Relaxed point defects in As2OBe4 (R-3)

Each is one defect in a periodic cell, named by the atoms that it adds and removes. Nearby atoms may have rearranged, and its site needn't be the most stable one. Unless it was free, the lattice is the bulk crystal's, which may come from another functional.

Se in place of one As atom (As23Be48O12Se, charge +1), loosely relaxed in r2SCAN+rVV10:
84
Lattice="7.2483 4.1848 -6.8157 -7.2483 4.1848 -6.8157 0 8.3697 6.8157" pbc="T T T"
As -1.989 5.946 -9.262
As 3.071 7.857 -9.286
As -1.113 11.255 -9.28
As 1.085 5.47 -7.765
As 1.969 10.73 -7.789
As -3.072 8.884 -7.739
Be -2.273 6.831 -7.288
Be 2.474 7.158 -7.304
Be -0.2 11.142 -7.291
Be -0.317 5.172 -6.063
Be 2.913 9.692 -6.077
Be -2.628 10.277 -6.06
O -1.841 6.056 -5.957
O 2.96 7.921 -5.97
O -1.115 11.165 -5.967
As -4.446 3.69 -5.894
Be -2.476 4.558 -5.892
Be 4.541 8.143 -5.874
Be -2.083 12.468 -5.861
As -1.768 14.603 -5.85
Se 6.157 6.746 -5.824
Be -5.311 5.652 -5.673
Be 5.001 4.858 -5.643
Be 0.388 14.373 -5.632
Be -1.878 6.897 -4.576
Be 2.234 7.485 -4.579
Be -0.374 10.751 -4.582
As 1.016 5.706 -4.356
Be -4.786 7.98 -4.389
As 1.782 10.566 -4.374
Be 2.679 4.379 -4.308
O -5.445 6.484 -4.288
As -2.828 8.85 -4.339
Be 2.093 12.678 -4.343
O 4.293 4.58 -4.231
O 1.124 13.978 -4.248
Be 2.634 14.853 -4.165
Be 4.284 2.816 -4.128
Be -6.925 7.37 -4.119
Be -0.113 2.954 -3.884
Be 4.772 10.978 -3.897
Be -4.603 11.117 -3.907
Be -4.987 5.702 -2.957
Be 4.742 5.37 -2.91
Be 0.2 13.994 -2.934
Be -2.531 1.997 -2.689
Be 6.779 9.367 -2.669
O -1.097 2.952 -2.57
O 5.245 10.132 -2.59
O -4.164 11.981 -2.581
Be -4.325 13.709 -2.63
Be -2.038 4.27 -2.456
As -1.633 6.404 -2.429
As 2.534 7.954 -2.436
Be 4.577 8.662 -2.443
As -0.889 10.765 -2.419
Be -2.553 12.17 -2.416
Be 0.535 6.115 -2.227
Be -2.249 9.056 -2.196
Be 1.721 9.992 -2.218
Be -0.544 2.218 -1.234
Be 5.481 10.953 -1.203
Be -4.947 11.667 -1.205
As 1.613 2.032 -0.956
Be 2.018 4.168 -0.963
Be -4.688 8.689 -0.97
As -6.372 10.057 -0.969
Be 2.656 12.278 -0.973
As 4.719 13 -1.001
O 1.106 5.504 -0.82
Be 2.555 6.434 -0.754
Be -2.974 7.149 -0.753
O -3.089 8.866 -0.799
O 2.001 10.804 -0.814
Be 0.446 11.555 -0.74
Be 0.168 5.627 0.458
Be -2.581 9.718 0.488
Be 2.416 9.939 0.482
As -2.003 6.021 0.905
As 3.003 7.806 0.925
As -1 11.283 0.916
As 0.968 5.428 2.481
As -2.984 8.948 2.498
As 1.998 10.636 2.513

Se in place of one As atom (As23Be48O12Se, charge -1), relaxed in r2SCAN+rVV10:
84
Lattice="7.2483 4.1848 -6.8157 -7.2483 4.1848 -6.8157 0 8.3697 6.8157" pbc="T T T"
As -1.119 11.224 -9.38
As -2.002 5.941 -9.243
As 3.066 7.874 -9.247
As -3.032 8.888 -7.772
As 1.968 10.767 -7.76
As 1.113 5.514 -7.725
Be -0.221 11.161 -7.356
Be -2.293 6.84 -7.281
Be 2.513 7.155 -7.257
Be -0.31 5.239 -6.054
Be -2.627 10.268 -6.081
O -1.851 6.048 -5.959
Be 2.932 9.755 -6.021
O -1.11 11.205 -6.017
Be -2.466 4.544 -5.912
O 2.984 7.898 -5.916
Be 4.543 8.239 -5.875
Be -2.126 12.471 -5.894
As -4.459 3.72 -5.818
Be 4.427 4.188 -5.848
As -1.77 14.585 -5.832
Be -5.305 5.692 -5.642
Be 0.39 14.42 -5.586
Be 2.624 4.237 -4.876
Be -1.801 6.864 -4.561
Be -0.384 10.789 -4.62
Be 2.264 7.402 -4.541
As -2.742 8.82 -4.382
O 4.259 4.464 -4.253
As 1.004 5.631 -4.3
O -5.409 6.537 -4.264
Be -4.737 8.045 -4.34
As 1.755 10.569 -4.345
Be 2.074 12.683 -4.327
O 1.104 13.985 -4.206
Be -6.879 7.417 -4.135
Be 2.618 14.86 -4.107
Be 4.161 2.803 -4.044
Be -0.113 2.993 -3.923
Be 4.809 11.049 -3.86
Be -4.715 11.262 -3.877
Be 4.688 5.292 -3.016
Be -4.94 5.739 -2.929
Be 0.196 13.976 -2.876
Be -2.514 1.999 -2.731
Be 6.812 9.355 -2.661
O -1.093 2.951 -2.633
O 5.281 10.138 -2.6
Be -4.346 13.705 -2.593
Be -2.032 4.235 -2.45
Be 4.604 8.668 -2.477
As -0.888 10.874 -2.464
O -4.198 11.996 -2.537
As -1.677 6.358 -2.408
As 2.574 7.936 -2.412
Be -2.595 12.185 -2.406
Be 0.437 5.908 -2.183
Be -2.267 9.216 -2.243
Be 1.914 10.018 -2.168
Be -0.565 2.108 -1.288
Be 5.572 10.971 -1.223
Be -5.009 11.792 -1.141
As 4.986 13.068 -1.08
As 1.635 1.99 -0.952
Be 2.072 4.11 -1.001
Be -4.676 8.726 -0.968
O -3.07 8.923 -0.856
As -6.366 10.084 -0.929
O 1.1 5.384 -0.812
Be -2.948 7.204 -0.764
O 2.01 10.813 -0.78
Be 0.51 11.592 -0.791
Be 2.5 6.388 -0.743
Be 2.751 12.377 -0.342
Be 0.049 5.202 0.495
Be -2.548 9.737 0.454
Be 2.398 9.979 0.535
Se -0.88 3.013 0.77
As -2.034 6.153 0.939
As 2.999 7.771 0.917
As -0.976 11.306 0.85
As 1.006 5.48 2.511
As -3.024 8.995 2.454
As 1.893 10.493 2.571

Se in place of one As atom (As23Be48O12Se, atomic moments summing to 0.5 μB), loosely relaxed in r2SCAN+rVV10:
84
Lattice="7.2483 4.1848 -6.8157 -7.2483 4.1848 -6.8157 0 8.3697 6.8157" pbc="T T T"
As -1.988 5.933 -9.272
As 3.085 7.868 -9.264
As -1.095 11.218 -9.287
As 1.114 5.502 -7.766
As -3.071 8.875 -7.763
As 2.001 10.738 -7.78
Be -2.257 6.826 -7.299
Be 2.528 7.204 -7.251
Be -0.191 11.118 -7.304
Be -0.284 5.161 -6.069
Be 2.961 9.687 -6.073
Be -2.628 10.258 -6.071
O -1.813 6.048 -5.97
O -1.109 11.136 -5.978
As -4.42 3.69 -5.894
Be -2.448 4.549 -5.901
O 2.939 7.967 -5.916
Be -2.081 12.431 -5.876
As -1.795 14.561 -5.891
Se 6.144 6.808 -5.838
Be 5.018 4.933 -5.657
Be -5.311 5.642 -5.68
Be 0.363 14.356 -5.645
Be 4.512 8.213 -5.368
Be -1.858 6.891 -4.59
Be -0.353 10.749 -4.591
Be 2.228 7.504 -4.53
As 1.049 5.668 -4.351
Be -4.783 7.968 -4.377
As -2.822 8.837 -4.358
As 1.8 10.594 -4.373
Be 2.711 4.358 -4.303
O 4.329 4.566 -4.256
O -5.425 6.464 -4.291
Be 2.089 12.703 -4.344
O 1.111 14.003 -4.255
Be 4.306 2.799 -4.156
Be 2.639 14.875 -4.155
Be -6.921 7.313 -4.129
Be -0.09 3.011 -3.877
Be 4.836 10.997 -3.934
Be -4.623 11.107 -3.89
Be 4.782 5.344 -2.928
Be -4.978 5.699 -2.948
Be 4.528 8.557 -2.941
Be 0.21 14.011 -2.927
Be -2.517 2.02 -2.689
Be 6.743 9.335 -2.658
O -1.087 2.985 -2.567
O 5.237 10.111 -2.645
O -4.167 11.967 -2.566
Be -4.334 13.695 -2.62
Be -2.026 4.304 -2.43
As -1.569 6.427 -2.444
As 2.445 7.965 -2.373
As -0.879 10.762 -2.428
Be -2.551 12.157 -2.429
Be 0.633 6.211 -2.221
Be -2.222 9.03 -2.214
Be 1.743 10.027 -2.203
Be 5.385 10.892 -1.252
Be -0.549 2.25 -1.22
Be -4.947 11.64 -1.194
As 1.607 2.026 -0.957
Be 2.017 4.16 -0.974
Be -4.669 8.695 -0.974
As -6.372 10.038 -0.967
Be 2.683 12.312 -0.967
As 4.765 12.992 -1.008
O 1.12 5.489 -0.804
Be -2.928 7.166 -0.767
O -3.07 8.882 -0.815
O 2.031 10.839 -0.799
Be 2.546 6.43 -0.72
Be 0.47 11.573 -0.743
Be 0.168 5.609 0.463
Be -2.566 9.723 0.479
Be 2.471 9.946 0.489
As -1.962 6.075 0.885
As -0.975 11.274 0.912
As 3.002 7.79 0.954
As 0.968 5.403 2.498
As -2.989 8.976 2.495
As 2.01 10.623 2.521

Se in place of one As atom (As23Be48O12Se, charge +1), relaxed in HSE06:
84
Lattice="7.2483 4.1848 -6.8157 -7.2483 4.1848 -6.8157 0 8.3697 6.8157" pbc="T T T"
As -2.011 6.009 -9.281
As 3.012 7.803 -9.305
As -1.045 11.249 -9.302
As 1.988 10.718 -7.766
As 1.062 5.46 -7.747
As -3.067 8.896 -7.728
Be -2.313 6.823 -7.284
Be 2.505 7.117 -7.296
Be -0.173 11.179 -7.291
Be -0.343 5.17 -6.051
Be 2.923 9.668 -6.067
O -1.867 6.01 -5.977
O 3.011 7.913 -5.984
Be -2.601 10.279 -6.05
O -1.119 11.19 -5.987
As -4.479 3.686 -5.875
Be -2.491 4.516 -5.886
Be 4.579 8.154 -5.859
Be -2.095 12.476 -5.857
Se 6.198 6.756 -5.821
As -1.776 14.61 -5.848
Be -5.28 5.672 -5.66
Be 4.952 4.951 -5.625
Be 0.364 14.324 -5.628
Be -1.85 6.833 -4.584
Be 2.265 7.541 -4.582
Be -0.419 10.744 -4.593
As 0.982 5.804 -4.366
Be -4.707 8.001 -4.385
As -2.72 8.818 -4.354
As 1.729 10.489 -4.374
Be 2.055 12.611 -4.355
Be 2.633 4.442 -4.305
O -5.372 6.506 -4.276
O 4.251 4.647 -4.232
O 1.08 13.905 -4.247
Be 2.557 14.806 -4.169
Be 4.277 2.894 -4.138
Be -6.845 7.356 -4.114
Be -0.156 2.84 -3.88
Be 4.872 11.003 -3.888
Be -4.703 11.232 -3.884
Be 4.69 5.449 -2.897
Be -4.891 5.715 -2.942
Be 0.152 13.899 -2.923
Be -2.583 1.947 -2.679
Be 6.85 9.37 -2.653
O -1.125 2.849 -2.579
O 5.34 10.18 -2.584
O -4.247 12.055 -2.573
Be -4.346 13.779 -2.617
Be -2.085 4.151 -2.496
Be 4.698 8.698 -2.465
As -1.743 6.266 -2.448
As 2.704 7.926 -2.448
As -0.944 10.922 -2.445
Be -2.636 12.257 -2.443
Be 0.394 5.985 -2.238
Be -2.277 9.226 -2.214
Be 1.887 9.927 -2.225
Be -0.537 2.202 -1.22
Be 5.459 10.983 -1.183
Be -4.977 11.687 -1.18
Be -4.629 8.66 -0.956
As -6.323 10 -0.951
Be 2.604 12.25 -0.957
As 4.655 13.008 -0.97
As 1.629 2.08 -0.943
Be 2.022 4.213 -0.948
O 1.092 5.543 -0.846
Be 2.566 6.442 -0.772
Be -2.96 7.128 -0.771
O -3.025 8.853 -0.824
O 1.977 10.762 -0.833
Be 0.427 11.544 -0.76
Be 0.183 5.636 0.464
Be -2.554 9.687 0.486
Be 2.417 9.934 0.491
As -1.992 6.042 0.916
As 2.994 7.791 0.93
As -0.988 11.26 0.917
As 1.017 5.42 2.477
As -3.034 8.926 2.487
As 1.998 10.693 2.504

Se in place of one As atom (As23Be48O12Se, atomic moments summing to 0.5 μB), loosely relaxed in HSE06:
84
Lattice="7.2483 4.1848 -6.8157 -7.2483 4.1848 -6.8157 0 8.3697 6.8157" pbc="T T T"
As -1.986 5.946 -9.276
As 3.07 7.858 -9.275
As -1.076 11.225 -9.307
As -3.066 8.871 -7.756
As 1.989 10.737 -7.767
As 1.108 5.5 -7.749
Be -2.282 6.819 -7.294
Be -0.187 11.148 -7.309
Be 2.546 7.19 -7.246
Be -0.304 5.156 -6.068
Be 2.965 9.67 -6.072
Be -2.614 10.264 -6.072
O -1.825 6.042 -5.967
O -1.104 11.146 -5.981
As -4.427 3.696 -5.892
Be -2.448 4.54 -5.906
O 2.947 7.954 -5.906
Be -2.082 12.434 -5.88
As -1.787 14.565 -5.887
Se 6.154 6.814 -5.837
Be 5.003 4.963 -5.655
Be -5.306 5.651 -5.679
Be 0.365 14.342 -5.644
Be 4.52 8.217 -5.369
Be -1.865 6.883 -4.585
Be -0.357 10.755 -4.592
Be 2.225 7.488 -4.534
As 1.031 5.657 -4.362
Be -4.78 7.974 -4.367
As -2.816 8.835 -4.368
As 1.799 10.582 -4.379
Be 2.716 4.365 -4.293
O 4.328 4.586 -4.256
O -5.413 6.467 -4.288
Be 2.088 12.697 -4.336
O 1.101 13.987 -4.25
Be 4.308 2.822 -4.159
Be 2.622 14.859 -4.158
Be -6.908 7.311 -4.14
Be -0.089 3.019 -3.878
Be 4.835 10.998 -3.936
Be -4.64 11.122 -3.884
Be 4.762 5.375 -2.923
Be -4.957 5.708 -2.94
Be 4.552 8.571 -2.937
Be 0.202 13.976 -2.92
Be -2.516 2.019 -2.687
Be 6.745 9.34 -2.661
O -1.09 2.978 -2.57
O 5.25 10.126 -2.65
O -4.182 11.979 -2.566
Be -4.333 13.7 -2.621
Be -2.04 4.284 -2.435
As -1.58 6.404 -2.44
As 2.47 7.954 -2.382
As -0.895 10.787 -2.43
Be -2.572 12.174 -2.425
Be 0.616 6.188 -2.222
Be -2.233 9.054 -2.216
Be 1.776 10.01 -2.207
Be 5.378 10.898 -1.251
Be -0.542 2.263 -1.217
Be -4.952 11.64 -1.189
As 1.626 2.042 -0.965
Be 2.028 4.176 -0.972
Be -4.65 8.677 -0.97
As -6.36 10.007 -0.973
Be 2.663 12.298 -0.972
As 4.744 12.995 -1.01
O 1.123 5.496 -0.801
Be -2.931 7.164 -0.774
O -3.055 8.874 -0.809
O 2.025 10.822 -0.801
Be 2.549 6.423 -0.729
Be 0.468 11.564 -0.749
Be 0.174 5.595 0.472
Be -2.567 9.724 0.482
Be 2.479 9.945 0.491
As -1.971 6.08 0.879
As 3.007 7.774 0.941
As -0.957 11.276 0.91
As 0.969 5.401 2.51
As -2.996 8.976 2.502
As 2.017 10.639 2.524

Se in place of one As atom (As23Be48O12Se, charge -1), relaxed in HSE06:
84
Lattice="7.2483 4.1848 -6.8157 -7.2483 4.1848 -6.8157 0 8.3697 6.8157" pbc="T T T"
As -1.114 11.228 -9.383
As -2.005 5.946 -9.247
As 3.066 7.857 -9.25
As -3.034 8.896 -7.764
As 1.973 10.765 -7.757
As 1.108 5.502 -7.724
Be -0.216 11.188 -7.361
Be -2.315 6.833 -7.279
Be 2.529 7.132 -7.256
Be -2.62 10.28 -6.084
Be -0.322 5.242 -6.05
O -1.859 6.048 -5.958
Be 2.935 9.743 -6.02
O -1.107 11.213 -6.021
Be -2.46 4.542 -5.914
O 2.991 7.892 -5.92
Be 4.547 8.243 -5.884
Be -2.131 12.472 -5.9
As -4.452 3.712 -5.824
Be 4.404 4.187 -5.834
As -1.778 14.587 -5.838
Be -5.304 5.688 -5.642
Be 0.38 14.407 -5.588
Be 2.607 4.236 -4.864
Be -1.808 6.861 -4.56
Be -0.386 10.801 -4.621
Be 2.268 7.41 -4.544
As -2.742 8.827 -4.378
As 0.998 5.646 -4.301
O -5.396 6.534 -4.264
Be -4.739 8.043 -4.339
As 1.757 10.565 -4.341
Be 2.077 12.685 -4.331
O 4.239 4.47 -4.244
O 1.099 13.977 -4.211
Be -6.864 7.413 -4.137
Be 2.612 14.847 -4.114
Be 4.154 2.814 -4.042
Be -0.105 2.992 -3.923
Be 4.792 11.047 -3.863
Be -4.7 11.239 -3.877
Be 4.659 5.306 -3.008
Be -4.914 5.746 -2.928
Be 0.195 13.95 -2.877
Be -2.502 2.003 -2.728
Be 6.808 9.363 -2.66
O -1.087 2.953 -2.637
O 5.282 10.145 -2.604
Be -4.344 13.697 -2.593
Be -2.034 4.227 -2.457
Be 4.619 8.672 -2.48
As -0.889 10.887 -2.461
O -4.205 11.993 -2.54
As -1.689 6.355 -2.41
As 2.587 7.933 -2.416
Be -2.604 12.194 -2.403
Be 0.428 5.904 -2.181
Be -2.269 9.227 -2.243
Be 1.92 10.012 -2.164
Be -0.564 2.112 -1.288
Be 5.554 10.98 -1.227
Be -5.009 11.783 -1.144
As 4.999 13.08 -1.058
As 1.641 1.994 -0.954
Be 2.07 4.121 -0.998
Be -4.665 8.722 -0.969
O -3.062 8.927 -0.854
As -6.364 10.074 -0.927
O 1.096 5.391 -0.809
Be -2.954 7.212 -0.763
O 2.016 10.8 -0.773
Be 0.524 11.587 -0.782
Be 2.495 6.384 -0.744
Be 2.742 12.37 -0.328
Be 0.044 5.193 0.495
Be -2.556 9.755 0.452
Be 2.409 9.964 0.535
Se -0.856 3.042 0.754
As -2.041 6.156 0.934
As 2.995 7.763 0.918
As -0.965 11.305 0.853
As 1.002 5.476 2.509
As -3.021 8.996 2.453
As 1.904 10.497 2.565
